Relaxed structures from a DFT study of an O vacancy near the interface of amorphous Al2O3 on amorphous In3GaZn2O8

They can include metastable forms and reference structures, such as a clean host or a free molecule. Learned potentials proposed many of the starting structures, and made any amorphous part.

A reaction's end (Al52Ga10HIn30O157Zn20, charge +1), relaxed in HSE06:
270
Lattice="11 0 0 0 11 0 0 0 26.1985" pbc="T T T"
O 0.324 10.059 0.212
O 7.536 9.469 0.251
In 8.252 3.523 0.384
In 2.591 3.768 0.643
O 5.542 7.187 0.61
Zn 6.901 0.226 0.777
Zn 3.593 0.349 0.764
O 9.257 5.166 1.021
Ga 5.751 5.306 1.032
O 5.999 3.21 1.129
In 3.478 7.471 1.084
O 1.322 7.714 1.142
In 9.381 9.09 1.073
O 3.88 5.231 1.412
In 0.109 6.018 1.411
Zn 0.071 2.454 1.591
O 9.205 2.262 1.699
O 3.278 9.676 1.735
O 3.312 2.052 1.911
Zn 1.343 9.7 1.945
O 1.068 3.997 2.279
O 5.856 0.14 2.428
O 9.463 7.501 2.418
O 0.881 0.82 2.538
O 8.875 10.494 2.589
O 6.545 5.672 2.745
Zn 8.485 5.727 2.71
In 5.369 2.146 2.757
O 3.934 7.276 3.144
Ga 10.363 0.117 3.447
Zn 4.135 5.182 3.409
Ga 2.349 1.56 3.459
Zn 8.9 2.729 3.523
O 0.573 6.521 3.623
O 0.269 9.465 3.648
In 4.281 9.454 3.558
O 7.183 1.989 3.914
O 9.461 4.507 4.024
Ga 10.21 7.757 4.124
In 7.282 10.716 4.116
O 4.731 3.51 4.183
O 6.153 8.949 4.184
O 3.481 0.33 4.274
In 0.664 4.455 4.316
Zn 2.322 7.115 4.26
In 6.459 6.92 4.544
O 10.047 1.468 4.598
O 2.685 5.288 4.836
O 1.783 2.586 4.888
O 8.552 7.165 5.025
O 2.951 8.692 5.225
Zn 1.202 9.51 5.399
In 6.333 2.896 5.587
O 6.881 4.997 5.655
O 8.737 10.188 5.688
O 6.319 0.537 5.901
O 10.834 8.142 5.915
Zn 4.312 0.54 5.989
In 8.973 5.003 6.05
In 3.143 3.883 6.194
O 0.11 4.884 6.292
O 5.273 6.984 6.28
In 9.201 1.079 6.472
Zn 1.212 1.597 6.544
O 4.539 2.397 6.61
O 8.12 2.947 6.756
In 8.866 8.414 6.867
O 1.254 10.662 6.91
Zn 0.378 6.604 7.057
In 3.895 8.212 7.075
Zn 5.899 5.468 7.283
O 10.64 2.03 7.503
O 4.403 10.263 7.514
O 9.336 6.441 7.655
O 2.147 2.859 7.759
In 6.521 10.785 7.838
O 1.804 7.773 7.877
O 4.196 4.731 8.037
O 7.229 8.836 8.142
Ga 0.965 9.478 8.254
O 8.388 0.585 8.389
In 4.025 2.536 8.684
O 10.219 9.184 8.83
O 5.958 1.624 8.915
In 7.781 2.753 8.855
O 6.823 4.797 8.915
In 0.384 3.023 9.117
O 4.41 8.042 9.184
Zn 8.63 5.587 9.25
In 3.999 10.134 9.619
O 9.435 3.832 9.713
Zn 2.272 7.535 9.826
O 3.298 1.025 9.911
O 1.91 9.639 9.871
In 4.832 5.209 9.984
In 6.494 8.176 9.99
In 9.327 0.091 10.154
O 10.934 1.305 10.339
O 1.793 3.83 10.404
O 8.469 7.198 10.418
Ga 10.113 8.073 10.36
O 5.901 10.137 10.526
O 0.504 6.949 10.639
Zn 1.6 0.477 10.697
O 4.598 3.259 10.676
Zn 5.944 1.581 10.915
O 7.974 1.65 10.874
O 3.201 6.333 11.01
O 6.004 6.44 11.189
O 9.81 9.535 11.526
Ga 2.979 2.941 11.597
In 9.208 2.941 11.888
In 1.348 5.379 11.851
Zn 7.908 6.349 12.15
H 3.358 9.813 12.22
O 2.133 1.463 12.309
O 10.826 3.998 12.428
In 4.469 7.03 12.508
O 7.941 4.513 12.625
O 5.313 1.212 12.69
Zn 5.603 10.346 12.716
O 2.988 4.315 12.825
O 5.872 8.486 12.847
O 10.038 1.428 13.312
Ga 9.883 9.006 13.316
O 8.574 7.679 13.437
Ga 0.859 1.475 13.606
In 2.441 9.443 13.674
O 0.581 8.409 13.753
O 0.812 5.706 13.977
O 3.288 7.476 14.041
Ga 5.894 2.015 14.214
Al 10.923 4.231 14.157
O 5.654 3.862 14.252
Al 7.502 4.196 14.307
O 7.697 2.398 14.456
Zn 3.79 4.352 14.496
In 7.037 8.497 14.607
O 1.338 10.989 14.572
O 0.96 2.93 14.732
O 6.405 10.487 14.652
O 9.414 9.957 14.838
O 9.41 4.495 15.033
Al 0.714 7.103 14.953
In 9.136 1.079 15.215
O 7.245 5.697 15.358
O 3.009 9.358 15.72
O 10.149 7.262 15.831
O 5.245 1.556 15.937
O 4.014 5.766 15.95
Al 3.58 7.614 15.903
Al 8.936 5.961 15.965
O 5.573 7.667 15.959
O 1.864 6.859 16.237
Al 6.162 0.054 16.291
O 3.018 3.521 16.284
Al 9.729 8.97 16.309
Al 1.793 10.535 16.274
Al 5.737 5.846 16.418
Al 1.195 2.645 16.501
O 8.035 8.476 16.607
O 10.372 2.086 16.662
Al 2.344 5.187 16.733
O 7.83 0.405 16.803
O 2.029 1.154 16.891
O 0.26 9.722 16.938
Al 4.543 2.848 16.977
O 0.643 4.316 17.043
O 5.726 4.171 17.231
Al 9.759 3.58 17.412
O 5.474 9.843 17.376
O 8.871 5.162 17.538
Al 6.508 8.273 17.498
O 8.029 2.89 17.84
O 3.809 7.764 17.871
O 6.599 6.41 17.969
Al 7.25 4.458 18.127
O 2.567 10.27 18.209
Al 4.064 9.419 18.345
Al 7.897 1.235 18.358
O 4.183 2.033 18.467
O 2.524 5.311 18.476
Al 2.515 1.142 18.726
Al 0.808 9.634 18.676
O 1.409 2.589 18.824
Al 2.675 6.976 18.97
Al 1.082 4.383 19.111
O 6.444 0.621 19.165
O 10.183 3.51 19.194
O 1.298 8.018 19.172
O 6.783 8.556 19.246
O 10.127 9.113 19.277
O 9.315 0.905 19.369
O 0.013 5.773 19.453
O 0.768 0.224 19.564
Al 10.869 1.869 19.557
Al 7.183 6.828 19.699
O 7.474 4.768 19.875
Al 10.635 7.46 19.916
Al 5.05 1.564 19.98
Al 9.408 5.065 19.962
O 8.895 6.832 20.03
O 4.5 9.392 20.134
Al 6.347 10.018 20.291
Al 9.458 10.376 20.265
O 3.323 0.902 20.41
O 3.404 6.806 20.559
O 1.81 4.34 20.916
O 5.902 6.419 20.877
O 5.885 2.865 20.97
O 7.944 10.236 21.059
O 0.42 1.921 21.288
Al 6.105 4.665 21.328
Al 4.798 7.798 21.296
O 5.543 0.398 21.388
Al 0.928 0.207 21.47
Al 3.762 10.503 21.484
O 9.81 4.659 21.636
O 0.119 7.449 21.628
O 2.047 9.842 21.553
Al 2.915 5.525 21.657
O 10.382 10.429 21.741
O 6.136 8.826 21.956
Al 1.346 3.119 22.098
O 4.331 4.598 22.22
Al 6.485 1.71 22.3
Al 1.666 8.175 22.392
Al 0.081 5.777 22.525
O 3.594 8.299 22.58
Al 7.525 9.602 22.647
O 8.142 2.315 22.693
O 7.152 4.873 22.832
O 1.855 6.331 22.811
O 2.729 2.431 23.02
Al 8.792 4.119 22.982
O 0.611 4.073 23.335
O 3.947 10.935 23.29
O 0.984 0.426 23.437
Al 10.414 10.012 23.433
Al 4.116 3.41 23.515
O 8.94 8.919 23.467
O 7.003 0.104 23.559
O 5.557 2.394 23.686
O 9.781 5.903 23.765
Al 2.615 0.87 23.88
O 0.702 8.817 23.863
O 4.971 6.463 24.088
Al 6.515 5.783 24.231
Al 4.102 7.927 24.207
Al 8.517 1.515 24.253
Al 5.382 10.823 24.328
Al 9.21 7.397 24.408
O 9.8 0.329 24.568
O 9.321 3.37 24.601
O 7.515 7.136 24.83
O 5.345 9.121 24.806
Al 0.055 3.842 24.963
O 3.996 3.398 25.298
O 2.779 8.057 25.346
Al 0.502 0.598 25.357
O 2.319 0.609 25.554
O 7.437 1.798 25.644
Al 5.669 2.589 25.583
O 6.585 4.643 25.582
Al 0.978 8.411 25.619
O 5.167 0.769 25.823
O 0.433 2.321 25.842
O 10.222 7.775 25.797
Al 6.505 8.226 25.805
O 1.01 4.927 25.978

A reaction's end (Al52Ga10HIn30O157Zn20, charge +1), relaxed in HSE06:
270
Lattice="11 0 0 0 11 0 0 0 26.1985" pbc="T T T"
O 7.532 9.464 0.248
O 0.352 10.109 0.207
In 8.302 3.527 0.303
In 2.579 3.791 0.604
O 5.567 7.156 0.598
Zn 6.875 0.208 0.797
Zn 3.573 0.38 0.764
O 9.27 5.181 1.01
Ga 5.752 5.275 1.036
O 5.979 3.21 1.118
In 3.505 7.479 1.094
In 9.384 9.137 1.085
O 1.351 7.749 1.164
O 3.875 5.238 1.408
In 0.111 6.062 1.395
Zn 0.062 2.527 1.546
O 9.201 2.29 1.68
O 3.28 9.704 1.732
O 3.295 2.088 1.897
Zn 1.344 9.735 1.943
O 1.06 4.047 2.275
O 5.82 0.156 2.438
O 9.427 7.532 2.418
O 0.858 0.883 2.508
O 8.839 10.545 2.572
In 5.346 2.171 2.748
Zn 8.463 5.75 2.677
O 6.529 5.668 2.755
O 3.943 7.295 3.158
Ga 10.342 0.186 3.398
Ga 2.317 1.622 3.441
Zn 4.096 5.191 3.404
Zn 8.873 2.775 3.491
O 0.553 6.566 3.624
O 0.229 9.521 3.617
In 4.264 9.506 3.561
O 7.165 2.034 3.897
O 9.427 4.545 4.019
Ga 10.174 7.787 4.11
In 7.25 10.754 4.103
O 4.692 3.521 4.173
Zn 2.309 7.15 4.248
O 6.128 8.978 4.194
O 3.412 0.368 4.271
In 0.633 4.496 4.306
In 6.408 6.941 4.542
O 10.012 1.504 4.582
O 2.663 5.328 4.849
O 1.754 2.641 4.877
O 8.508 7.197 5.023
O 2.917 8.741 5.207
Zn 1.166 9.562 5.361
In 6.286 2.942 5.563
O 6.825 5.037 5.682
O 8.637 10.254 5.721
O 6.212 0.599 5.825
O 10.78 8.204 5.888
Zn 4.213 0.621 5.99
In 8.924 5.042 6.039
In 3.098 3.94 6.231
O 0.064 4.93 6.277
O 5.241 7.028 6.304
In 9.171 1.139 6.458
Zn 1.169 1.646 6.511
O 4.51 2.462 6.638
O 8.049 2.977 6.768
In 8.823 8.453 6.843
O 1.185 10.713 6.876
Zn 0.317 6.652 7.019
In 3.855 8.277 7.057
Zn 5.836 5.495 7.318
O 10.6 2.119 7.454
O 4.36 10.332 7.522
O 9.276 6.478 7.65
In 6.485 10.869 7.728
O 2.112 2.87 7.754
O 1.739 7.823 7.813
O 4.154 4.766 8.096
O 7.176 8.935 8.088
Ga 0.902 9.532 8.221
O 8.341 0.639 8.382
In 3.977 2.585 8.715
O 10.156 9.203 8.797
In 7.715 2.778 8.87
O 5.901 1.604 8.954
O 6.767 4.841 8.978
In 0.332 3.023 9.115
O 4.362 8.109 9.154
Zn 8.612 5.596 9.257
In 3.974 10.175 9.642
O 9.382 3.836 9.717
Zn 2.098 7.502 9.724
O 1.864 9.655 9.825
In 6.46 8.201 9.864
O 3.27 1.057 9.951
In 9.266 0.108 10.149
In 4.805 5.251 10.073
O 10.892 1.286 10.28
Ga 10.037 8.084 10.329
O 1.772 3.763 10.383
O 8.38 7.235 10.379
O 0.384 6.901 10.577
Zn 1.542 0.464 10.68
O 4.579 3.285 10.715
O 5.771 9.997 10.793
O 7.914 1.661 10.898
O 3.064 6.305 10.881
Zn 5.884 1.654 10.964
O 5.819 6.698 11.216
O 9.809 9.555 11.5
Ga 2.942 2.89 11.626
In 1.298 5.322 11.799
In 9.131 2.957 11.926
Zn 7.721 6.443 12.129
In 4.056 7.686 12.082
O 2.085 1.392 12.31
O 10.829 3.89 12.418
O 7.915 4.603 12.583
O 5.252 1.281 12.739
O 2.867 4.249 12.834
Zn 5.657 10.42 12.843
O 9.991 1.382 13.328
O 8.528 7.764 13.349
O 5.719 8.473 13.261
Ga 9.908 9.023 13.291
In 2.414 9.516 13.466
Ga 0.821 1.469 13.624
O 0.586 8.397 13.735
O 0.74 5.723 13.885
O 3.694 7.045 14.019
H 5.115 8.145 13.966
Al 10.944 4.206 14.137
Zn 4.003 5.055 14.107
Ga 5.815 2.193 14.211
O 5.667 4.034 14.224
Al 7.523 4.279 14.281
O 7.659 2.469 14.411
O 1.338 10.95 14.524
O 6.503 10.53 14.666
O 0.925 2.9 14.765
In 7.27 8.587 14.763
Al 0.696 7.081 14.917
O 9.396 9.909 14.859
O 9.421 4.487 14.98
In 9.086 1.119 15.224
O 7.314 5.725 15.401
O 3.005 9.235 15.534
O 10.147 7.24 15.822
O 5.231 1.605 15.903
Al 3.624 7.532 15.871
Al 9 5.889 15.996
O 5.664 7.674 15.993
O 4.076 5.726 16.112
O 1.898 6.779 16.132
Al 1.847 10.459 16.201
Al 6.148 0.112 16.283
Al 9.794 8.951 16.345
O 2.949 3.474 16.408
Al 1.236 2.624 16.537
Al 5.803 5.839 16.461
O 10.366 2.045 16.696
Al 2.398 5.139 16.731
O 8.111 8.531 16.74
O 7.812 0.442 16.806
O 2.022 1.076 16.853
O 0.329 9.661 16.916
Al 4.521 2.886 16.965
O 0.597 4.293 17.089
O 5.784 4.142 17.252
O 5.493 9.866 17.368
Al 9.805 3.54 17.476
Al 6.536 8.278 17.532
O 8.906 5.116 17.565
O 8.069 2.862 17.913
O 3.822 7.769 17.852
O 6.647 6.402 18.008
Al 7.287 4.423 18.162
O 2.611 10.22 18.158
Al 7.924 1.206 18.387
O 4.215 1.98 18.432
Al 4.112 9.404 18.361
O 2.507 5.316 18.478
Al 2.54 1.098 18.675
Al 0.854 9.603 18.657
O 1.425 2.546 18.783
Al 2.712 6.966 18.963
Al 1.085 4.362 19.092
O 6.478 0.585 19.204
O 1.327 7.991 19.174
O 10.215 3.479 19.264
O 6.792 8.549 19.277
O 10.161 9.086 19.262
O 9.349 0.857 19.379
O 0.818 0.185 19.548
Al 10.906 1.826 19.546
O 0.022 5.746 19.499
Al 7.213 6.82 19.72
O 7.504 4.747 19.911
Al 10.667 7.44 19.931
Al 5.057 1.531 19.951
Al 9.428 5.05 20.02
O 8.919 6.825 20.067
O 4.526 9.374 20.151
Al 6.374 10.001 20.329
Al 9.482 10.329 20.271
O 3.353 0.858 20.38
O 3.453 6.788 20.545
O 5.883 2.85 20.938
O 1.851 4.299 20.884
O 5.937 6.409 20.899
O 7.977 10.204 21.09
O 0.457 1.887 21.276
Al 6.111 4.655 21.32
Al 4.825 7.778 21.309
O 5.555 0.379 21.415
Al 0.957 0.177 21.451
Al 3.78 10.479 21.493
Al 2.943 5.496 21.62
O 0.154 7.438 21.64
O 2.074 9.822 21.563
O 9.782 4.669 21.717
O 10.42 10.393 21.736
O 6.16 8.807 21.975
Al 1.387 3.091 22.075
O 4.356 4.576 22.203
Al 6.444 1.72 22.259
Al 1.7 8.153 22.402
Al 0.137 5.769 22.558
O 3.625 8.287 22.586
O 8.127 2.195 22.686
Al 7.569 9.537 22.667
O 7.162 4.803 22.828
O 1.918 6.316 22.786
Al 8.736 3.93 22.926
O 2.768 2.392 22.984
O 0.686 4.064 23.305
O 3.955 10.908 23.308
O 0.988 0.407 23.444
Al 10.473 10 23.437
Al 4.127 3.396 23.502
O 8.998 8.891 23.479
O 7.04 0.022 23.624
O 5.569 2.372 23.677
Al 2.622 0.858 23.879
O 10.051 5.961 23.93
O 0.747 8.799 23.878
O 5.024 6.445 24.065
Al 8.379 1.281 24.228
Al 6.562 5.753 24.223
Al 4.126 7.889 24.21
Al 5.381 10.779 24.35
Al 9.291 7.397 24.455
O 9.799 0.298 24.566
O 9.307 3.461 24.562
O 7.574 7.106 24.818
O 5.364 9.082 24.814
Al 0.018 3.989 24.908
O 4.008 3.403 25.279
Al 0.489 0.667 25.352
O 2.81 8.045 25.356
O 2.31 0.693 25.558
O 7.433 1.775 25.643
Al 5.672 2.586 25.582
O 6.6 4.618 25.575
Al 1.011 8.438 25.641
O 5.163 0.756 25.822
O 0.395 2.408 25.796
Al 6.54 8.189 25.796
O 10.246 7.831 25.864
O 1.036 4.986 25.97

A reaction's end (Al52Ga10HIn30O157Zn20, charge +1), relaxed in r2SCAN:
270
Lattice="11 0 0 0 11 0 0 0 26.1985" pbc="T T T"
O 0.337 10.081 0.215
O 7.531 9.47 0.258
In 8.264 3.509 0.367
In 2.554 3.756 0.623
O 5.561 7.154 0.633
Zn 6.9 0.225 0.808
Zn 3.582 0.353 0.763
O 9.238 5.175 1.012
Ga 5.739 5.261 1.042
In 3.482 7.451 1.093
In 9.39 9.117 1.086
O 5.974 3.194 1.152
O 1.328 7.741 1.176
O 3.859 5.216 1.417
In 0.09 6.047 1.415
Zn 0.053 2.459 1.603
O 9.19 2.242 1.712
O 3.276 9.682 1.725
O 3.296 2.051 1.912
Zn 1.342 9.72 1.952
O 1.048 3.998 2.28
O 9.437 7.505 2.432
O 5.841 0.106 2.452
O 0.869 0.817 2.546
O 8.851 10.522 2.588
Zn 8.469 5.727 2.703
In 5.332 2.131 2.793
O 6.536 5.621 2.761
O 3.962 7.266 3.159
Zn 4.122 5.184 3.409
Ga 10.338 0.135 3.465
Ga 2.339 1.561 3.464
Zn 8.866 2.743 3.524
In 4.313 9.48 3.532
O 0.241 9.469 3.642
O 0.554 6.531 3.652
O 7.162 1.98 3.933
O 9.442 4.513 4.021
Ga 10.186 7.768 4.142
O 4.701 3.526 4.224
Zn 2.315 7.133 4.243
In 7.28 10.709 4.154
O 3.53 0.373 4.269
In 0.646 4.439 4.32
O 6.153 8.938 4.253
In 6.427 6.887 4.538
O 10.034 1.503 4.608
O 2.651 5.306 4.826
O 1.773 2.571 4.903
O 8.544 7.145 5.042
O 2.953 8.721 5.183
Zn 1.207 9.534 5.344
In 6.336 2.87 5.637
O 8.799 10.156 5.641
O 6.853 4.983 5.687
O 10.852 8.156 5.945
Zn 4.324 0.534 6.01
O 6.351 0.524 5.979
In 8.95 4.988 6.061
In 3.169 3.89 6.16
O 0.097 4.807 6.327
O 5.203 6.931 6.26
In 9.187 1.052 6.48
Zn 1.236 1.57 6.557
O 4.525 2.389 6.635
O 8.165 2.95 6.768
In 8.824 8.402 6.881
O 1.342 10.617 6.906
Zn 0.36 6.559 6.998
In 3.927 8.272 7.03
Zn 5.856 5.466 7.309
O 4.344 10.283 7.531
O 10.683 1.832 7.601
O 2.12 2.909 7.731
O 9.362 6.433 7.657
O 1.807 7.722 7.847
In 6.464 10.751 7.97
O 4.177 4.761 8.114
O 7.17 8.734 8.144
Ga 0.883 9.38 8.136
O 8.367 0.547 8.383
In 3.983 2.559 8.71
O 10.169 9.142 8.773
O 5.935 1.698 8.914
In 7.777 2.743 8.872
O 6.842 4.791 8.913
In 0.381 3.095 9.068
Zn 8.626 5.599 9.238
O 4.313 8.079 9.224
Zn 2.491 7.111 9.557
O 9.448 3.866 9.671
In 3.942 10.119 9.681
O 3.153 0.975 9.784
O 1.686 9.736 9.908
In 9.321 0.099 10.149
In 4.986 5.099 10.076
In 6.546 8.243 10.125
O 5.983 10.285 10.195
Ga 10.141 8.049 10.329
O 10.819 1.463 10.446
O 1.807 3.863 10.398
O 8.529 7.174 10.434
H 1.423 9.03 10.534
O 0.684 7.109 10.617
Zn 1.504 0.673 10.701
O 4.591 3.175 10.727
Zn 5.978 1.406 10.916
O 7.967 1.646 10.862
O 3.301 6.223 11.009
O 6.086 6.439 11.224
O 9.888 9.54 11.481
Ga 2.979 2.993 11.649
In 9.288 2.91 11.835
In 1.387 5.443 11.883
Zn 7.99 6.302 12.16
O 2.148 1.498 12.324
O 10.838 4.069 12.4
In 4.515 7.157 12.459
O 7.966 4.471 12.58
O 5.967 8.657 12.591
O 5.269 1.218 12.688
O 2.945 4.324 12.885
Zn 5.097 10.351 13.03
O 10.043 1.438 13.301
Ga 9.939 9.027 13.289
O 8.615 7.688 13.388
In 2.548 9.528 13.527
Ga 0.864 1.484 13.624
O 0.633 8.445 13.714
O 0.816 5.745 13.982
O 3.332 7.42 14.024
Al 10.932 4.263 14.137
Ga 5.877 2.058 14.181
O 5.668 3.908 14.207
Al 7.528 4.203 14.278
O 7.684 2.404 14.461
Zn 3.833 4.464 14.49
In 7.066 8.544 14.514
O 1.295 10.983 14.547
O 0.945 2.952 14.729
O 6.264 10.453 14.669
O 9.371 9.959 14.795
Al 0.747 7.161 14.938
O 9.412 4.51 15.003
In 9.143 1.097 15.209
O 7.261 5.722 15.318
O 3.004 9.357 15.677
O 10.164 7.287 15.802
O 5.229 1.59 15.912
Al 8.949 5.984 15.942
Al 3.596 7.637 15.873
O 5.592 7.699 15.901
O 4.03 5.785 15.974
O 1.878 6.882 16.233
Al 1.789 10.531 16.217
Al 6.117 0.08 16.294
O 3.004 3.542 16.282
Al 9.723 8.987 16.283
Al 5.763 5.875 16.39
Al 1.21 2.654 16.496
O 8.037 8.492 16.576
O 10.38 2.085 16.672
Al 2.34 5.206 16.724
O 7.805 0.406 16.776
O 2.039 1.148 16.861
O 0.251 9.736 16.914
Al 4.537 2.879 16.959
O 0.63 4.328 17.044
O 5.74 4.188 17.203
Al 9.771 3.595 17.405
O 5.462 9.862 17.386
O 8.871 5.174 17.513
Al 6.513 8.302 17.466
O 8.036 2.891 17.825
O 6.604 6.439 17.946
O 3.83 7.77 17.862
Al 7.257 4.461 18.108
O 2.567 10.27 18.206
Al 7.897 1.234 18.337
O 4.186 2.045 18.446
Al 4.061 9.422 18.352
O 2.525 5.316 18.47
Al 2.519 1.139 18.698
Al 0.807 9.637 18.652
O 1.409 2.587 18.8
Al 2.684 6.983 18.954
Al 1.084 4.387 19.104
O 6.446 0.627 19.162
O 10.178 3.513 19.197
O 1.301 8.021 19.157
O 6.804 8.583 19.227
O 10.124 9.113 19.267
O 9.307 0.9 19.359
Al 10.866 1.867 19.54
O 0.012 5.773 19.462
O 0.764 0.222 19.556
Al 7.188 6.852 19.677
O 7.476 4.77 19.861
Al 10.64 7.465 19.913
Al 5.047 1.575 19.959
Al 9.406 5.066 19.976
O 8.895 6.839 20.041
O 4.508 9.393 20.142
Al 6.356 10.027 20.285
Al 9.454 10.372 20.262
O 3.328 0.907 20.394
O 3.401 6.815 20.553
O 1.815 4.33 20.903
O 5.905 6.432 20.857
O 5.88 2.874 20.951
O 7.945 10.239 21.073
O 0.414 1.921 21.278
Al 6.105 4.679 21.305
Al 4.796 7.802 21.295
O 5.543 0.402 21.39
Al 0.926 0.206 21.457
Al 3.767 10.515 21.483
Al 2.916 5.523 21.642
O 0.128 7.453 21.628
O 2.055 9.847 21.556
O 9.795 4.66 21.658
O 10.385 10.419 21.74
O 6.139 8.817 21.971
Al 1.353 3.11 22.09
O 4.338 4.604 22.205
Al 6.46 1.724 22.277
Al 1.676 8.172 22.395
Al 0.091 5.777 22.541
O 3.6 8.288 22.591
O 8.132 2.266 22.681
Al 7.537 9.578 22.655
O 7.154 4.854 22.819
O 1.869 6.325 22.811
O 2.745 2.419 22.997
Al 8.765 4.034 22.954
O 0.631 4.064 23.332
O 3.954 10.925 23.302
O 0.98 0.43 23.442
Al 10.429 10.007 23.436
Al 4.115 3.418 23.507
O 8.955 8.904 23.48
O 7.02 0.078 23.597
O 5.561 2.4 23.683
O 9.863 5.916 23.828
Al 2.618 0.871 23.88
O 0.717 8.814 23.873
O 4.977 6.432 24.104
Al 8.445 1.412 24.242
Al 6.528 5.757 24.232
Al 4.105 7.898 24.214
Al 9.229 7.391 24.438
Al 5.381 10.792 24.353
O 9.794 0.312 24.579
O 9.3 3.38 24.588
O 7.529 7.108 24.847
O 5.346 9.091 24.827
Al 0.021 3.899 24.95
O 3.985 3.398 25.292
Al 0.491 0.631 25.36
O 2.782 8.041 25.355
O 2.313 0.651 25.561
Al 5.66 2.592 25.59
O 6.571 4.593 25.571
Al 0.99 8.418 25.633
O 7.426 1.775 25.661
O 5.158 0.762 25.833
O 0.417 2.364 25.849
O 10.233 7.782 25.834
Al 6.516 8.202 25.826
O 0.997 4.972 25.974
